Relaxed structures from a DFT study of the hcp Ru(0001) / 7 O atoms per nm² / hcp Ru(0001) junction

They can include metastable forms and reference structures, such as a clean host or a free molecule. Learned potentials proposed many of the starting structures, and made any amorphous part.

One of the parted halves (O2Ru43), relaxed in r2SCAN with the first 18 atoms held:
45
Lattice="8.1131 0 0 -4.0565 7.0261 0 0 0 33" pbc="T T F"
Ru 0 1.561 6.5
Ru 2.704 1.561 6.5
Ru 5.409 1.561 6.5
Ru -1.352 3.903 6.5
Ru 1.352 3.903 6.5
Ru 4.057 3.903 6.5
Ru -2.704 6.245 6.5
Ru 0 6.245 6.5
Ru 2.704 6.245 6.5
Ru 0 0 8.631
Ru 2.704 0 8.631
Ru 5.409 0 8.631
Ru -1.352 2.342 8.631
Ru 1.352 2.342 8.631
Ru 4.057 2.342 8.631
Ru -2.704 4.684 8.631
Ru 0 4.684 8.631
Ru 2.704 4.684 8.631
Ru -0.01 1.559 10.724
Ru -2.715 6.245 10.738
Ru 2.698 6.247 10.736
Ru 0.006 6.251 10.735
Ru 2.711 1.56 10.77
Ru 5.419 1.552 10.755
Ru -1.351 3.89 10.758
Ru 1.361 3.909 10.766
Ru 4.05 3.898 10.76
Ru 5.397 0.007 12.893
Ru 8.07 0 12.9
Ru 4.1 2.299 12.909
Ru 6.735 2.334 12.918
Ru 1.373 2.355 12.879
Ru -0.002 4.677 12.882
Ru 2.694 4.737 12.935
Ru 5.396 4.668 12.865
Ru -1.378 7.015 12.888
Ru 2.655 1.535 14.908
Ru 0.087 1.573 14.894
Ru 3.965 3.843 14.938
Ru -0.033 6.307 14.937
Ru -1.33 3.873 14.975
Ru 1.455 3.851 14.972
Ru -2.767 6.347 14.962
O 5.303 4.711 16.061
O 0.146 4.753 16.125

One of the parted halves (O2Ru45), relaxed in r2SCAN with the first 18 atoms held:
47
Lattice="8.1131 0 0 -4.0565 7.0261 0 0 0 33" pbc="T T F"
Ru 0.027 1.549 23.645
Ru 2.731 1.549 23.645
Ru 5.435 1.549 23.645
Ru -1.326 3.891 23.645
Ru 1.379 3.891 23.645
Ru 4.083 3.891 23.645
Ru -2.678 6.233 23.645
Ru 0.027 6.233 23.645
Ru 2.731 6.233 23.645
Ru -1.326 2.33 25.776
Ru 1.379 2.33 25.776
Ru 4.083 2.33 25.776
Ru -2.678 4.672 25.776
Ru 0.027 4.672 25.776
Ru 2.731 4.672 25.776
Ru -4.03 7.014 25.776
Ru -1.326 7.014 25.776
Ru 1.379 7.014 25.776
O 4.083 3.886 16.094
O 0.028 6.234 16.125
Ru 2.661 0.028 17.251
Ru 5.506 0.029 17.251
Ru 0.027 0.054 17.324
Ru -1.269 2.298 17.323
Ru 1.323 2.299 17.324
Ru 4.084 2.305 17.279
Ru 0.027 4.591 17.251
Ru -2.658 4.684 17.277
Ru 2.711 4.685 17.278
Ru 2.74 1.537 19.343
Ru 5.426 1.537 19.344
Ru -1.318 3.906 19.343
Ru 1.372 3.906 19.343
Ru -2.661 6.233 19.342
Ru 2.716 6.233 19.343
Ru 0.027 1.551 19.383
Ru 4.083 3.893 19.401
Ru 0.027 6.234 19.435
Ru -1.327 2.331 21.52
Ru 1.381 2.331 21.52
Ru 4.083 2.335 21.534
Ru -2.681 4.67 21.534
Ru 0.027 4.668 21.513
Ru 2.734 4.67 21.534
Ru -4.029 7.013 21.521
Ru -1.329 7.016 21.512
Ru 1.382 7.016 21.512

One of the parted halves (ORu43), relaxed in r2SCAN with the first 18 atoms held:
44
Lattice="8.1131 0 0 -4.0565 7.0261 0 0 0 33" pbc="T T F"
Ru 0 1.561 6.5
Ru 2.704 1.561 6.5
Ru 5.409 1.561 6.5
Ru -1.352 3.903 6.5
Ru 1.352 3.903 6.5
Ru 4.057 3.903 6.5
Ru -2.704 6.245 6.5
Ru 0 6.245 6.5
Ru 2.704 6.245 6.5
Ru 0 0 8.631
Ru 2.704 0 8.631
Ru 5.409 0 8.631
Ru -1.352 2.342 8.631
Ru 1.352 2.342 8.631
Ru 4.057 2.342 8.631
Ru -2.704 4.684 8.631
Ru 0 4.684 8.631
Ru 2.704 4.684 8.631
Ru 5.411 1.549 10.747
Ru -0.009 1.555 10.744
Ru 0.007 6.248 10.731
Ru 2.696 6.251 10.747
Ru 2.715 1.559 10.765
Ru -1.356 3.89 10.752
Ru 1.358 3.912 10.766
Ru 4.045 3.896 10.755
Ru -2.715 6.248 10.753
Ru 5.385 4.672 12.846
Ru 4.106 2.31 12.929
Ru 6.741 2.321 12.901
Ru 1.372 2.355 12.866
Ru -0.019 4.671 12.89
Ru 2.7 4.746 12.928
Ru -1.374 7.016 12.893
Ru 1.347 7.025 12.899
Ru 4.03 7.022 12.9
Ru 0.112 1.625 14.901
Ru 2.668 1.553 14.905
Ru 3.92 3.825 14.949
Ru 1.327 3.881 14.904
Ru -0.054 6.211 14.898
Ru -1.29 3.845 14.969
Ru -2.721 6.327 14.97
O 5.346 4.645 16.034

One of the parted halves (O3Ru45), relaxed in r2SCAN with the first 18 atoms held:
48
Lattice="8.1131 0 0 -4.0565 7.0261 0 0 0 33" pbc="T T F"
Ru 0.027 1.549 23.645
Ru 2.731 1.549 23.645
Ru 5.435 1.549 23.645
Ru -1.326 3.891 23.645
Ru 1.379 3.891 23.645
Ru 4.083 3.891 23.645
Ru -2.678 6.233 23.645
Ru 0.027 6.233 23.645
Ru 2.731 6.233 23.645
Ru -1.326 2.33 25.776
Ru 1.379 2.33 25.776
Ru 4.083 2.33 25.776
Ru -2.678 4.672 25.776
Ru 0.027 4.672 25.776
Ru 2.731 4.672 25.776
Ru -4.03 7.014 25.776
Ru -1.326 7.014 25.776
Ru 1.379 7.014 25.776
O 2.731 1.549 16.06
O -1.325 3.891 16.061
O 2.731 6.232 16.06
Ru -1.325 2.321 17.28
Ru 1.371 2.333 17.281
Ru 4.091 2.333 17.281
Ru -2.686 4.676 17.28
Ru 0.036 4.676 17.28
Ru 2.731 4.663 17.28
Ru -4.022 7.017 17.281
Ru -1.325 7.006 17.281
Ru 1.371 7.018 17.28
Ru 0.026 1.55 19.34
Ru 5.436 1.549 19.34
Ru 1.379 3.891 19.34
Ru 4.084 3.891 19.34
Ru -2.677 6.233 19.34
Ru 0.027 6.233 19.34
Ru 2.731 1.55 19.411
Ru -1.326 3.892 19.411
Ru 2.731 6.234 19.411
Ru -1.325 2.331 21.525
Ru 1.379 2.33 21.524
Ru 4.083 2.33 21.525
Ru -2.677 4.672 21.524
Ru 0.026 4.672 21.524
Ru 2.731 4.673 21.525
Ru -4.03 7.014 21.524
Ru -1.325 7.015 21.525
Ru 1.379 7.014 21.524
